Relaxed point defects in LiGeO2F (Pm)

Each is one defect in a periodic cell, named by the atoms that it adds and removes. Nearby atoms may have rearranged, and its site needn't be the most stable one. Unless it was free, the lattice is the bulk crystal's, which may come from another functional.

One interstitial H atom (F36Ge36HLi36O72, charge +1), loosely relaxed in r2SCAN+rVV10:
181
Lattice="-0.6938 0 9.157 -0.3469 -8.4914 4.5785 20.2647 0 -0.0013" pbc="T T T"
O 10.23 -0.006 0.238
Ge 6.752 -1.419 0.815
Li 17.858 -0.001 0.963
Ge 11.054 -1.422 1.135
Li -0.072 -0.011 1.137
Ge 15.358 -1.396 1.48
F 3.236 -0.005 1.456
O 7.604 -2.835 1.696
O 7.604 -0.005 1.697
F 18.912 -1.424 1.826
O 11.918 -2.837 2.023
O 11.914 -0.003 2.021
Li 2.078 -1.421 2.065
O 5.396 -1.42 2.152
O 16.292 -2.837 2.259
O 9.705 -4.252 2.505
O 9.707 -1.42 2.505
O 14.025 -4.255 2.828
F 0.917 -2.836 2.77
O 14.024 -1.422 2.822
F 0.91 -0.005 2.771
Ge 4.45 -2.835 2.961
Ge 4.449 -0.005 2.961
Ge 8.725 -5.667 3.255
H 15.998 -5.673 3.341
Li 17.661 -4.096 3.275
Ge 8.729 -2.835 3.257
Li 17.565 -1.357 3.269
Ge 8.728 -0.005 3.257
Li -0.243 -4.264 3.433
Li 19.99 -1.418 3.43
Ge 13.009 -5.669 3.584
O 3.393 -4.251 3.588
Ge 13.039 -2.832 3.589
O 3.391 -1.421 3.589
Ge 13.029 -0.011 3.569
O 7.771 -7.081 4.017
O 7.772 -4.251 4.017
O 7.772 -1.42 4.018
F 18.739 -5.663 4.074
F 18.742 -2.808 4.097
O 12.084 -7.084 4.343
O 12.085 -4.249 4.341
O 12.083 -1.422 4.339
Li 2.05 -5.666 4.387
Li 2.042 -2.833 4.385
Li 2.038 -0.004 4.384
O 5.565 -5.667 4.496
O 5.565 -2.836 4.496
O 5.563 -0.005 4.495
F 16.439 -7.047 4.699
F 16.441 -4.288 4.704
O 9.885 -5.667 4.813
O 9.883 -2.836 4.817
F 16.441 -1.426 4.757
O 9.889 -0.004 4.813
F 0.756 -7.08 5.034
F 0.756 -4.251 5.033
F 0.751 -1.416 5.033
O 14.203 -8.487 5.109
O 14.218 -5.669 5.091
O 14.206 -2.85 5.11
O 14.197 -0.04 5.092
Ge 6.404 -7.083 5.394
Ge 6.404 -4.251 5.394
Ge 6.404 -1.418 5.393
Li 17.54 -5.665 5.545
Li 17.514 -2.838 5.546
Li 17.507 -0.021 5.539
Ge 10.7 -7.082 5.715
Li -0.412 -5.664 5.706
Ge 10.7 -4.252 5.715
Li -0.414 -2.83 5.71
Ge 10.707 -1.42 5.714
Li -0.416 -0.004 5.709
F 2.889 -5.667 6.035
F 2.888 -2.836 6.034
F 2.892 -0.006 6.031
Ge 15.003 -7.082 6.063
Ge 15.004 -4.257 6.065
Ge 15.012 -1.447 6.06
O 7.256 -5.667 6.276
O 7.256 -2.836 6.274
O 7.257 -0.006 6.276
F 18.562 -7.081 6.391
F 18.563 -4.251 6.394
F 18.561 -1.419 6.405
Li 1.729 -7.082 6.647
O 11.569 -5.667 6.599
Li 1.729 -4.251 6.646
O 11.567 -2.84 6.599
Li 1.731 -1.419 6.644
O 11.571 -0.006 6.601
O 5.048 -7.081 6.731
O 5.048 -4.25 6.732
O 5.049 -1.421 6.731
O 15.973 -8.48 6.836
O 15.964 -5.67 6.829
O 15.972 -2.856 6.835
O 15.944 -0.006 6.835
O 9.36 -7.081 7.084
O 9.359 -4.253 7.085
O 9.359 -1.421 7.083
F 0.562 -5.665 7.349
F 0.562 -2.834 7.349
F 0.57 -0.003 7.348
O 13.684 -7.077 7.417
O 13.682 -4.259 7.418
O 13.676 -1.421 7.4
Ge 4.103 -5.666 7.541
Ge 4.102 -2.835 7.541
Ge 4.103 -0.006 7.54
Ge 8.381 -5.668 7.837
Ge 8.381 -2.836 7.834
Ge 8.381 -0.006 7.836
Li 17.201 -7.063 7.859
Li 17.2 -4.28 7.861
Li 17.219 -1.499 7.851
Li 19.635 -7.081 8.003
Li 19.634 -4.247 8.003
Li 19.645 -1.418 8.007
Ge 12.683 -2.832 8.148
O 3.045 -7.081 8.168
Ge 12.687 -5.669 8.157
O 3.045 -4.251 8.168
O 3.045 -1.42 8.168
Ge 12.691 -0.009 8.167
O 7.426 -7.081 8.598
O 7.426 -4.252 8.597
O 7.425 -1.422 8.596
F 18.363 -8.478 8.667
F 18.374 -5.668 8.671
F 18.363 -2.856 8.669
F 18.394 -0.033 8.675
O 11.756 -7.081 8.931
O 11.756 -4.255 8.93
O 11.736 -1.42 8.916
Li 1.697 -5.665 8.959
Li 1.691 -2.833 8.963
Li 1.692 -0.005 8.965
O 5.218 -5.666 9.074
O 5.218 -2.835 9.074
O 5.217 -0.005 9.073
F 16.094 -1.421 9.337
F 16.089 -7.016 9.421
O 9.544 -5.667 9.394
F 16.089 -4.319 9.422
O 9.541 -2.837 9.391
F 0.407 -7.082 9.607
F 0.406 -4.25 9.608
F 0.404 -1.422 9.61
O 13.883 -5.667 9.727
O 13.848 -2.803 9.67
Ge 6.057 -7.083 9.971
Ge 6.057 -4.249 9.972
Li 17.162 -2.827 10.125
Li 17.236 -5.668 10.16
Ge 10.358 -7.083 10.295
Li -0.727 -5.666 10.277
Ge 10.358 -4.249 10.294
Li -0.763 -2.833 10.286
Ge 14.602 -7.142 10.607
F 2.546 -5.667 10.608
Ge 14.601 -4.19 10.608
F 2.545 -2.835 10.61
O 6.909 -5.666 10.852
F 18.233 -7.09 10.988
F 18.234 -4.245 10.988
Li 1.392 -7.085 11.22
O 11.22 -5.665 11.18
Li 1.393 -4.248 11.219
O 4.702 -7.081 11.31
O 4.703 -4.251 11.31
O 15.574 -5.667 11.553
O 9.012 -7.082 11.662
F 0.234 -5.667 11.925
O 13.332 -7.079 11.983
Ge 3.757 -5.666 12.118
Li 16.958 -7.257 12.421
Li -0.941 -7.066 12.595
O 2.699 -7.082 12.745
